Relaxed structures from a DFT study of these cases:
- (cyclopentadienyl)tris(dimethylamido)hafnium adsorbed on a full inhibitor layer of 2,2,6,6-tetramethyl-3,5-heptanedione (enol) (bound by Hthd + OH* → C11H19O2* + H2O; 1.7 per nm²) on amorphous HfO2 with 6.7 OH per nm²
- the reaction O-H* + HfCp(NMe2)3 → O-Hf(C5H5)(NMe2)2* + HNMe2 (HfCp(NMe2)3 = (cyclopentadienyl)tris(dimethylamido)hafnium) at a full inhibitor layer of 2,2,6,6-tetramethyl-3,5-heptanedione (enol) (bound by Hthd + OH* → C11H19O2* + H2O; 1.7 per nm²) on amorphous HfO2 with 6.7 OH per nm²
- the reaction [C11H19O2]* + HfCp(NMe2)3 → NMe2* + [C11H19O2]Hf(C5H5)(NMe2)2* (HfCp(NMe2)3 = (cyclopentadienyl)tris(dimethylamido)hafnium) at a full inhibitor layer of 2,2,6,6-tetramethyl-3,5-heptanedione (enol) (bound by Hthd + OH* → C11H19O2* + H2O; 1.7 per nm²) on amorphous HfO2 with 6.7 OH per nm²
- (cyclopentadienyl)tris(dimethylamido)hafnium adsorbed on a full inhibitor layer of 2,2,6,6-tetramethyl-3,5-heptanedione (enol) (bound by Hthd + OH* → C11H19O2* + H2O; 1.7 per nm²), less one molecule per cell, on amorphous HfO2 with 6.7 OH per nm²
- the reaction O-H* + HfCp(NMe2)3 → O-Hf(C5H5)(NMe2)2* + HNMe2 (HfCp(NMe2)3 = (cyclopentadienyl)tris(dimethylamido)hafnium) at a full inhibitor layer of 2,2,6,6-tetramethyl-3,5-heptanedione (enol) (bound by Hthd + OH* → C11H19O2* + H2O; 1.7 per nm²), less one molecule per cell, on amorphous HfO2 with 6.7 OH per nm²
- the reaction [C11H19O2]* + HfCp(NMe2)3 → NMe2* + [C11H19O2]Hf(C5H5)(NMe2)2* (HfCp(NMe2)3 = (cyclopentadienyl)tris(dimethylamido)hafnium) at a full inhibitor layer of 2,2,6,6-tetramethyl-3,5-heptanedione (enol) (bound by Hthd + OH* → C11H19O2* + H2O; 1.7 per nm²), less one molecule per cell, on amorphous HfO2 with 6.7 OH per nm²

They can include metastable forms and reference structures, such as a clean host or a free molecule. Learned potentials proposed many of the starting structures, and made any amorphous part.

A slab (C22H55Hf29N3O64), relaxed in r2SCAN+rVV10 with the first 49 atoms held:
173
Lattice="11.0452 0 0 -0.3012 10.8186 0 0 0 32.5" pbc="T T F"
H 3.936 6.808 6
O 4.147 7.473 6.655
H 0.503 1.544 7.021
H 2.618 3.776 7.005
O 1.034 0.885 7.479
O 1.971 3.436 7.627
H 6.892 8.544 7.691
O 1.544 9.102 7.869
O 9.528 8.735 8.066
Hf 3.057 7.979 8.209
H 4.377 10.627 8.22
O 2.018 6.307 8.3
O 4.565 9.685 8.312
O 6.901 8.257 8.61
Hf -0.088 9.996 8.559
O 10.165 4.413 8.75
Hf 2.333 1.742 8.914
O 4.261 1.958 8.916
Hf 1.026 4.792 8.981
H 6.879 6.044 8.958
O 9.872 0.572 9.287
O 6.962 5.309 9.578
O 7.571 2.533 9.751
Hf 8.725 8.243 9.782
O 1.72 0.124 9.932
Hf 5.617 9.168 10.042
O 1.548 3.061 10.13
Hf 8.717 4.309 10.109
O 3.958 7.954 10.117
Hf 5.618 2.347 10.356
O 9.403 6.454 10.389
O 10.53 9.066 10.431
O 5.564 0.263 10.567
Hf 8.797 1.012 10.78
O 7.66 9.826 10.836
O 0.983 5.385 10.872
O 5.046 4.194 10.951
O 6.887 7.56 10.973
O 9.74 2.813 11.216
Hf 6.206 5.764 11.69
O 1.466 8.172 11.661
Hf 0.733 10.249 11.7
Hf -0.152 6.857 11.828
Hf 0.517 3.438 11.92
O 7.726 4.499 11.956
O 4.279 2.079 12.061
O 6.846 1.814 12.203
Hf 3.387 7.977 12.179
O 5.192 9.052 12.168
O 9.976 0.177 12.257
O 1.006 1.499 12.364
O 4.179 6.135 12.36
Hf 5.158 0.307 12.641
O 10.293 5.048 12.619
O 2.782 10.191 12.567
Hf 7.382 8.705 12.743
Hf 4.043 3.939 12.808
O 9.414 8.101 12.794
O 2.065 4.076 13.152
O 6.759 6.903 13.472
O 6.694 10.473 13.487
Hf 7.453 3.168 13.606
O 5.795 4.354 13.619
O 0.442 9.905 13.736
O 0.398 6.872 13.942
Hf 10.764 1.064 13.994
O -0.052 3.154 14.207
O 2.993 8.101 14.237
O 8.839 1.752 14.279
O 4.464 0.083 14.546
O 3.845 2.749 14.638
Hf 10.246 5.153 14.61
Hf 10.139 8.61 14.745
O 7.943 8.779 14.827
Hf 2.253 10.095 14.75
O 8.295 4.71 14.851
O 6.494 1.924 15.037
O 1.533 1.211 15.093
Hf 1.887 3.32 15.068
H 5.722 4.992 15.06
Hf 7.853 0.18 15.153
O 3.209 5.16 15.301
Hf 7.441 6.736 15.381
Hf 1.929 6.845 15.389
O 9.594 10.53 15.391
O 9.484 6.853 15.639
Hf 4.741 1.534 15.948
O 0.784 5 15.865
O 5.84 5.463 15.949
O 0.988 8.624 15.894
O 6.422 0.037 16.682
O 3.073 10.788 16.695
H 10.267 2.66 17.015
O 2.916 3.031 16.967
Hf 4.149 4.91 17.043
O 6.772 7.771 16.969
H 5.943 9.939 16.953
H 8.699 1.865 17.128
O 3.227 6.905 17.073
H 6.305 3.342 17.185
H 2.67 0.183 17.314
O 5.369 3.135 17.295
H 10.192 0.95 17.474
C 9.702 1.916 17.604
H 6.289 7.251 17.62
H 2.463 2.976 17.816
H 3.276 7.568 17.765
H 0.49 5.825 18.278
H 9.935 9.465 18.393
H 9.484 4.366 18.533
H 7.506 10.625 18.506
H 1.352 1.58 18.673
H 7.916 3.555 18.694
O 5.381 5.726 18.667
O 2.848 4.844 18.769
H 0.825 7.441 18.922
N 9.6 2.307 18.987
C 8.943 3.59 19.097
H 2.47 0.319 19.25
H 7.767 5.986 19.241
C 0.464 6.44 19.18
C 9.355 9.652 19.288
C 8.08 10.258 19.344
C 1.905 1.22 19.548
H 10.472 6.534 19.508
H 7.49 7.693 19.578
H 0.703 3.794 19.742
C 2.721 5.667 19.741
H 2.651 1.984 19.827
C 5.113 6.165 19.831
C 7.558 6.704 20.033
H 8.883 3.907 20.138
C 1.316 5.81 20.299
C 3.798 6.362 20.285
Hf 9.994 1.015 20.523
N 0.99 0.927 20.622
C 0.798 4.409 20.636
C 9.74 9.321 20.612
H 6.599 4.182 20.687
H 8.398 6.712 20.73
C 7.68 10.307 20.699
C 6.282 6.341 20.788
H 10.67 8.854 20.898
H 10.861 4.475 21.106
H 6.748 10.711 21.063
H 3.649 6.908 21.199
H 1.472 3.901 21.331
C 6.448 4.954 21.442
H 1.609 7.695 21.366
H 1.856 10.134 21.352
H 5.745 8.345 21.455
C 8.706 9.723 21.486
C 1.247 6.681 21.552
C 1.654 0.234 21.701
H 0.207 6.751 21.879
C 6.009 7.376 21.881
H 7.398 1.91 22.047
H 5.572 4.69 22.04
H 7.323 4.972 22.096
H 2.424 0.864 22.176
N 9.496 2.008 22.246
H 1.826 6.252 22.374
H 6.916 7.514 22.471
H 0.642 10.766 22.483
H 5.216 7.059 22.561
H 8.703 9.622 22.562
C 8.162 2.081 22.807
H 0.435 2.379 22.833
C 10.468 2.447 23.229
H 7.973 3.075 23.236
H 10.293 3.495 23.52
H 8.011 1.349 23.618
H 10.416 1.846 24.152

A slab (C22H55Hf29N3O64), relaxed in r2SCAN+rVV10 with the first 49 atoms held:
173
Lattice="11.0452 0 0 -0.3012 10.8186 0 0 0 32.5" pbc="T T F"
H 3.936 6.808 6
O 4.147 7.473 6.655
H 0.503 1.544 7.021
H 2.618 3.776 7.005
O 1.034 0.885 7.479
O 1.971 3.436 7.627
H 6.892 8.544 7.691
O 1.544 9.102 7.869
O 9.528 8.735 8.066
Hf 3.057 7.979 8.209
H 4.377 10.627 8.22
O 2.018 6.307 8.3
O 4.565 9.685 8.312
O 6.901 8.257 8.61
Hf -0.088 9.996 8.559
O 10.165 4.413 8.75
Hf 2.333 1.742 8.914
O 4.261 1.958 8.916
Hf 1.026 4.792 8.981
H 6.879 6.044 8.958
O 9.872 0.572 9.287
O 6.962 5.309 9.578
O 7.571 2.533 9.751
Hf 8.725 8.243 9.782
O 1.72 0.124 9.932
Hf 5.617 9.168 10.042
O 1.548 3.061 10.13
Hf 8.717 4.309 10.109
O 3.958 7.954 10.117
Hf 5.618 2.347 10.356
O 9.403 6.454 10.389
O 10.53 9.066 10.431
O 5.564 0.263 10.567
Hf 8.797 1.012 10.78
O 7.66 9.826 10.836
O 0.983 5.385 10.872
O 5.046 4.194 10.951
O 6.887 7.56 10.973
O 9.74 2.813 11.216
Hf 6.206 5.764 11.69
O 1.466 8.172 11.661
Hf 0.733 10.249 11.7
Hf -0.152 6.857 11.828
Hf 0.517 3.438 11.92
O 7.726 4.499 11.956
O 4.279 2.079 12.061
O 6.846 1.814 12.203
Hf 3.387 7.977 12.179
O 5.192 9.052 12.168
O 9.967 0.187 12.265
O 4.169 6.132 12.346
O 1.007 1.498 12.352
O 10.282 5.054 12.605
O 2.79 10.189 12.587
Hf 5.19 0.301 12.664
Hf 4.019 3.958 12.76
O 9.401 8.104 12.802
Hf 7.358 8.709 12.773
O 2.045 4.114 13.142
O 6.733 6.905 13.478
Hf 7.416 3.142 13.625
O 5.765 4.336 13.608
O 6.665 10.444 13.565
O 0.445 9.895 13.721
O 0.397 6.876 13.932
Hf 10.762 1.062 13.984
O -0.063 3.157 14.17
O 2.992 8.087 14.237
O 8.839 1.776 14.347
O 4.468 0.078 14.584
O 3.787 2.794 14.57
Hf 10.229 5.159 14.589
Hf 10.133 8.596 14.732
Hf 2.247 10.092 14.743
O 8.268 4.718 14.835
O 7.946 8.745 14.888
O 6.417 1.875 15.045
Hf 1.838 3.353 15.047
H 5.636 5.026 15.037
O 1.565 1.21 15.05
Hf 7.928 0.175 15.26
O 3.165 5.158 15.321
Hf 7.458 6.687 15.396
Hf 1.914 6.856 15.392
O 9.648 10.522 15.368
O 9.505 6.832 15.629
O 0.755 5.004 15.842
Hf 4.607 1.641 15.871
O 5.773 5.49 15.923
O 0.995 8.638 15.886
H 10.879 2.519 16.656
O 3.098 10.816 16.724
H 8.493 3.17 16.756
O 2.903 3.004 16.93
O 7.374 0.254 17.144
H 6.272 3.344 17.072
Hf 4.104 4.927 17.057
O 3.235 6.933 17.069
O 5.338 3.162 17.227
O 6.99 7.421 17.192
H 2.715 0.167 17.379
H 10.699 9.95 17.575
C 10.873 2.186 17.709
H 3.316 7.622 17.733
H 0.453 1.295 17.757
H 2.429 2.893 17.763
C 8.687 3.069 17.835
H 6.459 6.858 17.766
H 8.629 8.285 18.032
N 9.534 1.927 18.137
H 9.146 4.011 18.174
H 5.701 10.401 18.228
H 0.3 3.002 18.286
H 0.323 5.343 18.259
H 7.728 2.983 18.362
H 0.537 7.082 18.488
C 10.18 9.828 18.514
O 2.711 4.851 18.701
C 9.108 8.942 18.747
O 5.299 5.578 18.772
Hf 8.424 0.388 18.91
C 0.264 6.148 18.989
H 5.344 1.666 19.087
N 5.658 10.478 19.246
H 4.008 0.498 19.275
H 10.275 6.256 19.322
H 5.813 8.399 19.421
H 4.14 9.003 19.419
C 5.034 0.746 19.581
H 7.615 4.889 19.667
C 2.588 5.639 19.708
C 10.448 10.523 19.723
H 7.63 6.642 19.774
C 5.165 9.207 19.762
H 0.448 0.473 19.871
C 5.005 5.849 19.983
C 8.705 9.107 20.1
C 1.169 5.888 20.202
H 9.293 3.096 20.299
H 0.743 3.747 20.278
C 7.485 5.727 20.349
C 3.692 6.148 20.384
N 7.945 1.513 20.647
H 7.898 8.59 20.596
H 5.035 0.92 20.656
H 1.487 7.988 20.696
C 9.551 10.065 20.703
H 6.014 3.496 20.818
C 0.715 4.616 20.937
H 5.142 9.225 20.853
C 6.112 5.679 21.014
C 8.899 2.499 21.118
H 8.266 5.672 21.11
C 1.073 7.084 21.15
H 10.734 4.74 21.288
H 3.535 6.618 21.341
H 0.021 7.285 21.365
H 6.771 0.009 21.55
H 9.763 2.036 21.634
C 5.869 4.262 21.585
H 9.489 10.419 21.72
C 7.332 0.906 21.81
H 8.442 3.183 21.848
H 1.352 4.416 21.803
H 6.189 7.704 21.839
H 4.865 4.173 22.003
H 1.578 6.906 22.103
C 6.042 6.678 22.173
H 6.648 1.598 22.328
H 6.591 4.077 22.382
H 8.084 0.605 22.561
H 5.096 6.622 22.714
H 6.837 6.442 22.883

A slab (C20H48Hf29N2O64), relaxed in r2SCAN+rVV10 with the first 49 atoms held:
163
Lattice="11.0452 0 0 -0.3012 10.8186 0 0 0 32.5" pbc="T T F"
H 3.936 6.808 6
O 4.147 7.473 6.655
H 0.503 1.544 7.021
H 2.618 3.776 7.005
O 1.034 0.885 7.479
O 1.971 3.436 7.627
H 6.892 8.544 7.691
O 1.544 9.102 7.869
O 9.528 8.735 8.066
Hf 3.057 7.979 8.209
H 4.377 10.627 8.22
O 2.018 6.307 8.3
O 4.565 9.685 8.312
O 6.901 8.257 8.61
Hf -0.088 9.996 8.559
O 10.165 4.413 8.75
Hf 2.333 1.742 8.914
O 4.261 1.958 8.916
Hf 1.026 4.792 8.981
H 6.879 6.044 8.958
O 9.872 0.572 9.287
O 6.962 5.309 9.578
O 7.571 2.533 9.751
Hf 8.725 8.243 9.782
O 1.72 0.124 9.932
Hf 5.617 9.168 10.042
O 1.548 3.061 10.13
Hf 8.717 4.309 10.109
O 3.958 7.954 10.117
Hf 5.618 2.347 10.356
O 9.403 6.454 10.389
O 10.53 9.066 10.431
O 5.564 0.263 10.567
Hf 8.797 1.012 10.78
O 7.66 9.826 10.836
O 0.983 5.385 10.872
O 5.046 4.194 10.951
O 6.887 7.56 10.973
O 9.74 2.813 11.216
Hf 6.206 5.764 11.69
O 1.466 8.172 11.661
Hf 0.733 10.249 11.7
Hf -0.152 6.857 11.828
Hf 0.517 3.438 11.92
O 7.726 4.499 11.956
O 4.279 2.079 12.061
O 6.846 1.814 12.203
Hf 3.387 7.977 12.179
O 5.192 9.052 12.168
O 9.98 0.183 12.255
O 4.165 6.133 12.347
O 1.015 1.502 12.36
O 10.282 5.05 12.602
O 2.795 10.191 12.592
Hf 5.172 0.3 12.662
Hf 4.021 3.957 12.764
O 9.411 8.106 12.799
Hf 7.36 8.694 12.764
O 2.046 4.117 13.149
O 6.739 6.898 13.47
O 6.664 10.439 13.54
Hf 7.407 3.149 13.627
O 5.76 4.343 13.618
O 0.452 9.907 13.728
O 0.414 6.865 13.92
Hf 10.76 1.068 13.982
O -0.063 3.155 14.178
O 3.005 8.095 14.25
O 8.827 1.763 14.318
O 4.472 0.087 14.594
O 3.792 2.78 14.565
Hf 10.241 5.148 14.585
Hf 10.148 8.604 14.729
O 8.268 4.733 14.819
Hf 2.252 10.092 14.759
O 7.946 8.744 14.875
H 5.609 5.125 15.048
O 1.531 1.224 15.085
O 6.428 1.865 15.052
Hf 1.85 3.346 15.05
Hf 7.9 0.163 15.214
O 3.194 5.16 15.341
Hf 7.503 6.696 15.403
Hf 1.915 6.843 15.384
O 9.626 10.529 15.363
O 9.543 6.835 15.607
O 0.773 4.996 15.842
Hf 4.619 1.652 15.893
O 5.76 5.584 15.93
O 0.992 8.634 15.878
H 9.359 3.595 16.495
O 3.383 0.015 16.719
O 2.941 2.989 16.911
H 10.065 2.05 16.963
O 7.282 0.179 17.113
Hf 4.135 4.947 17.081
O 5.368 3.188 17.25
H 6.333 3.271 17.23
O 3.085 6.867 17.152
O 7.242 7.321 17.268
H 2.707 0.173 17.386
C 9.672 2.994 17.359
H 10.294 10.149 17.573
H 2.525 2.881 17.773
H 6.53 6.914 17.776
H 3.091 7.526 17.85
H 10.499 3.526 17.854
H 7.917 4.786 18.061
N 8.545 2.771 18.235
H 0.362 5.587 18.27
C 9.921 10.327 18.572
H 4.968 0.512 18.722
O 5.185 5.924 18.74
Hf 8.052 0.853 18.768
C 8.085 4.009 18.825
O 2.8 4.653 18.776
H 6.038 8.606 18.807
H 8.523 8.629 18.872
H 0.173 1.415 19.13
H 0.605 7.108 19.145
C 0.281 6.068 19.246
C 8.989 9.521 19.27
C 10.55 0.61 19.39
H 7.146 3.858 19.359
H 0.836 3.354 19.481
H 8.815 4.433 19.532
H 10.275 6.079 19.543
H 7.518 6.612 19.545
H 4.533 2.007 19.588
C 5.074 1.051 19.667
H 4.571 8.968 19.74
C 2.548 5.377 19.797
C 5.621 8.671 19.813
C 4.785 6.406 19.859
N 6.469 1.265 19.986
C 1.118 5.331 20.313
H 4.574 0.449 20.442
C 0.68 3.869 20.426
C 3.502 6.207 20.377
H 6.142 9.463 20.354
C 8.758 10.13 20.532
C 9.836 0.49 20.603
C 7.161 6.778 20.558
C 5.737 7.342 20.586
H 10.663 3.807 20.671
H 7.841 7.477 21.046
H 7.202 5.831 21.103
H 1.245 3.347 21.203
C 6.607 1.848 21.303
H 3.242 6.716 21.287
H 8.099 9.77 21.308
H 9.878 1.179 21.434
H 6.055 2.798 21.376
H 7.653 2.06 21.534
H 1.145 7.088 21.61
C 0.926 6.02 21.663
H -0.118 5.917 21.965
C 5.346 7.593 22.045
H 6.212 1.183 22.088
H 4.413 8.153 22.136
H 1.548 5.572 22.441
H 6.127 8.193 22.517
H 5.251 6.662 22.607

A slab (C11H32Hf28O64), relaxed in r2SCAN+rVV10 with the first 49 atoms held:
135
Lattice="11.0452 0 0 -0.3012 10.8186 0 0 0 30" pbc="T T F"
H 3.936 6.808 6
O 4.147 7.473 6.655
H 0.503 1.544 7.021
H 2.618 3.776 7.005
O 1.034 0.885 7.479
O 1.971 3.436 7.627
H 6.892 8.544 7.691
O 1.544 9.102 7.87
O 9.528 8.735 8.066
Hf 3.057 7.979 8.209
H 4.377 10.627 8.22
O 2.018 6.307 8.3
O 4.565 9.685 8.312
O 6.901 8.257 8.61
Hf -0.088 9.996 8.559
O 10.165 4.413 8.75
Hf 2.333 1.742 8.914
O 4.261 1.958 8.916
Hf 1.026 4.792 8.981
H 6.879 6.044 8.958
O 9.872 0.572 9.287
O 6.962 5.309 9.578
O 7.571 2.533 9.751
Hf 8.725 8.243 9.782
O 1.72 0.124 9.932
Hf 5.617 9.168 10.042
O 1.548 3.061 10.13
Hf 8.717 4.309 10.109
O 3.958 7.954 10.117
Hf 5.618 2.347 10.356
O 9.403 6.454 10.389
O 10.53 9.066 10.431
O 5.564 0.263 10.567
Hf 8.797 1.012 10.78
O 7.66 9.826 10.836
O 0.983 5.385 10.872
O 5.046 4.194 10.951
O 6.887 7.56 10.973
O 9.74 2.813 11.216
Hf 6.206 5.764 11.69
O 1.466 8.172 11.661
Hf 0.733 10.249 11.7
Hf -0.152 6.857 11.828
Hf 0.517 3.438 11.92
O 7.726 4.499 11.956
O 4.279 2.079 12.061
O 6.846 1.814 12.203
Hf 3.387 7.977 12.179
O 5.192 9.052 12.168
O 9.966 0.179 12.264
O 1.001 1.496 12.36
O 4.176 6.135 12.358
Hf 5.158 0.308 12.645
O 10.291 5.047 12.616
O 2.781 10.19 12.572
Hf 7.385 8.707 12.743
Hf 4.044 3.94 12.807
O 9.416 8.102 12.798
O 2.065 4.076 13.15
O 6.759 6.906 13.468
O 6.694 10.472 13.489
Hf 7.45 3.167 13.608
O 5.795 4.362 13.617
O 0.438 9.904 13.736
O 0.4 6.865 13.938
Hf 10.76 1.062 13.998
O -0.051 3.151 14.201
O 3.001 8.096 14.24
O 8.835 1.76 14.301
O 4.463 0.082 14.554
O 3.85 2.75 14.628
Hf 10.249 5.15 14.606
O 8.294 4.713 14.849
Hf 10.141 8.618 14.753
O 7.944 8.779 14.831
Hf 2.252 10.093 14.753
O 6.483 1.925 15.025
O 1.538 1.207 15.083
Hf 1.889 3.313 15.062
H 5.713 5.008 15.051
Hf 7.85 0.179 15.158
O 3.21 5.152 15.303
Hf 7.452 6.733 15.373
Hf 1.927 6.838 15.38
O 9.591 10.54 15.4
O 9.491 6.851 15.633
O 0.786 4.99 15.859
O 5.833 5.478 15.942
O 0.994 8.619 15.885
Hf 4.736 1.539 15.952
O 6.446 0.079 16.705
O 3.076 10.782 16.706
O 2.941 2.986 16.948
Hf 4.156 4.904 17.038
O 6.807 7.737 16.992
H 5.981 10 17.033
O 3.173 6.866 17.102
H 6.324 3.339 17.184
H 2.683 0.149 17.346
O 5.386 3.146 17.294
H 6.253 7.204 17.574
H 2.504 2.923 17.804
H 3.196 7.519 17.805
H 0.496 5.767 18.242
O 5.325 5.843 18.647
O 2.883 4.733 18.776
H 0.793 7.319 19.045
H 7.708 6.716 19.082
C 0.44 6.296 19.195
H 6.187 8.715 19.217
H 0.735 3.615 19.474
H 10.437 6.344 19.5
C 2.689 5.52 19.763
C 5.016 6.324 19.785
C 7.502 6.476 20.125
H 7.565 5.393 20.253
C 1.258 5.567 20.282
C 3.709 6.303 20.303
C 6.047 8.515 20.281
C 0.724 4.136 20.432
C 6.137 7.005 20.575
H 5.085 8.925 20.599
H 8.277 6.941 20.737
H 10.737 4.169 20.784
H 6.839 9.035 20.826
H 1.315 3.562 21.15
H 3.518 6.843 21.214
H 1.403 7.36 21.519
C 1.115 6.311 21.61
H 0.069 6.287 21.922
C 5.987 6.765 22.082
H 5.977 5.697 22.312
H 1.714 5.851 22.4
H 5.082 7.212 22.493
H 6.837 7.214 22.6

A slab (C22H55Hf29N3O64), relaxed in r2SCAN+rVV10 with the first 49 atoms held:
173
Lattice="11.0452 0 0 -0.3012 10.8186 0 0 0 32.5" pbc="T T F"
H 3.936 6.808 6
O 4.147 7.473 6.655
H 0.503 1.544 7.021
H 2.618 3.776 7.005
O 1.034 0.885 7.479
O 1.971 3.436 7.627
H 6.892 8.544 7.691
O 1.544 9.102 7.869
O 9.528 8.735 8.066
Hf 3.057 7.979 8.209
H 4.377 10.627 8.22
O 2.018 6.307 8.3
O 4.565 9.685 8.312
O 6.901 8.257 8.61
Hf -0.088 9.996 8.559
O 10.165 4.413 8.75
Hf 2.333 1.742 8.914
O 4.261 1.958 8.916
Hf 1.026 4.792 8.981
H 6.879 6.044 8.958
O 9.872 0.572 9.287
O 6.962 5.309 9.578
O 7.571 2.533 9.751
Hf 8.725 8.243 9.782
O 1.72 0.124 9.932
Hf 5.617 9.168 10.042
O 1.548 3.061 10.13
Hf 8.717 4.309 10.109
O 3.958 7.954 10.117
Hf 5.618 2.347 10.356
O 9.403 6.454 10.389
O 10.53 9.066 10.431
O 5.564 0.263 10.567
Hf 8.797 1.012 10.78
O 7.66 9.826 10.836
O 0.983 5.385 10.872
O 5.046 4.194 10.951
O 6.887 7.56 10.973
O 9.74 2.813 11.216
Hf 6.206 5.764 11.69
O 1.466 8.172 11.661
Hf 0.733 10.249 11.7
Hf -0.152 6.857 11.828
Hf 0.517 3.438 11.92
O 7.726 4.499 11.956
O 4.279 2.079 12.061
O 6.846 1.814 12.203
Hf 3.387 7.977 12.179
O 5.192 9.052 12.168
O 9.959 0.169 12.26
O 0.986 1.482 12.339
O 4.176 6.113 12.335
O 2.792 10.175 12.537
Hf 5.158 0.299 12.628
O 10.294 5.041 12.597
Hf 7.384 8.693 12.743
Hf 4.035 3.989 12.789
O 9.406 8.092 12.792
O 2.087 3.91 13.158
O 6.739 6.888 13.471
O 6.698 10.459 13.479
Hf 7.482 3.135 13.606
O 5.787 4.27 13.617
O 0.448 9.905 13.726
O 0.386 6.875 13.924
Hf 10.788 1.069 13.986
O -0.069 3.16 14.217
O 3.011 8.115 14.245
O 8.861 1.74 14.267
O 4.43 0.125 14.512
Hf 10.228 5.154 14.582
Hf 10.16 8.597 14.748
O 8.282 4.708 14.817
O 7.94 8.763 14.842
Hf 2.244 10.078 14.758
H 5.795 4.889 14.935
O 3.206 5.236 15.042
Hf 7.909 0.137 15.13
O 1.558 1.231 15.075
O 6.554 1.863 15.07
Hf 1.866 3.326 15.146
O 3.894 2.851 15.163
Hf 7.43 6.708 15.383
Hf 1.932 6.805 15.38
O 9.627 10.525 15.375
O 9.469 6.842 15.639
O 0.755 5.042 15.813
O 5.874 5.341 15.855
O 0.98 8.627 15.868
Hf 4.897 1.344 16.036
O 3.103 10.679 16.68
O 6.224 10.702 16.677
Hf 4.192 4.729 16.831
O 6.689 7.639 17.003
H 6.131 9.772 16.958
O 2.402 3.554 17.23
O 2.924 6.492 17.224
H 0.26 0.772 17.526
O 5.064 2.847 17.505
H 2.544 10.623 17.467
H 6.051 7.157 17.556
H 1.683 4.039 17.657
H 9.526 9.394 17.664
H 2.993 7.077 17.995
H 7.014 4.819 18.065
H 0.678 5.986 18.072
H 9.916 1.601 18.247
H 5.563 2.883 18.324
H 8.27 10.436 18.354
C 10.838 1.054 18.472
N 5.068 5.413 18.636
H 9.114 6.246 18.562
C 9.131 9.808 18.593
H 5.178 0.15 18.681
C 0.145 5.512 18.879
H 0.45 1.75 18.998
C 6.42 5.025 18.959
C 9.805 5.652 19.147
H 8.776 8.981 19.205
C 10.195 10.641 19.316
H 3.997 1.292 19.359
H 2.035 0.534 19.521
H 6.932 5.812 19.533
C 4.79 0.583 19.604
H 6.464 4.118 19.604
C 0.371 9.766 19.591
C 1.644 10.28 19.62
H 3.32 5.932 19.709
O 2.923 8.303 19.76
C 0.704 4.694 19.888
C 4.345 5.605 19.876
O 0.101 8.531 19.902
H 5.509 8.859 19.894
C 2.832 9.521 19.938
H 1.744 4.418 19.979
H 5.605 1.143 20.075
C 9.512 4.918 20.323
H 9.027 0.843 20.539
H 4.312 4.669 20.468
H 4.814 6.368 20.514
C 4.02 10.298 20.556
C 9.945 0.266 20.683
H 8.104 7.719 20.744
C 10.713 4.333 20.784
H 8.549 4.842 20.804
C 5.185 9.347 20.816
Hf -0.081 6.843 20.969
H 10.667 0.896 21.207
H 6.029 9.907 21.227
H 9.416 10.219 21.31
H 4.911 8.563 21.524
H 3.052 0.84 21.702
H 10.819 3.729 21.673
C 8.147 7.62 21.833
C 3.871 0.139 21.869
H 7.445 6.818 22.118
H 4.709 0.691 22.305
H 2.012 4.523 22.331
N 1.429 6.533 22.26
N 9.493 7.349 22.293
H 7.757 8.556 22.258
H 1.188 8.634 22.402
H 3.337 5.683 22.53
H 2.854 8.064 22.532
H 3.239 10.217 22.6
C 2.282 5.485 22.764
C 1.818 7.825 22.8
C 9.514 7.191 23.731
H 2.2 5.401 23.858
H 1.722 7.856 23.896
H 8.848 6.376 24.058
H 10.521 6.961 24.081
H 9.171 8.106 24.238
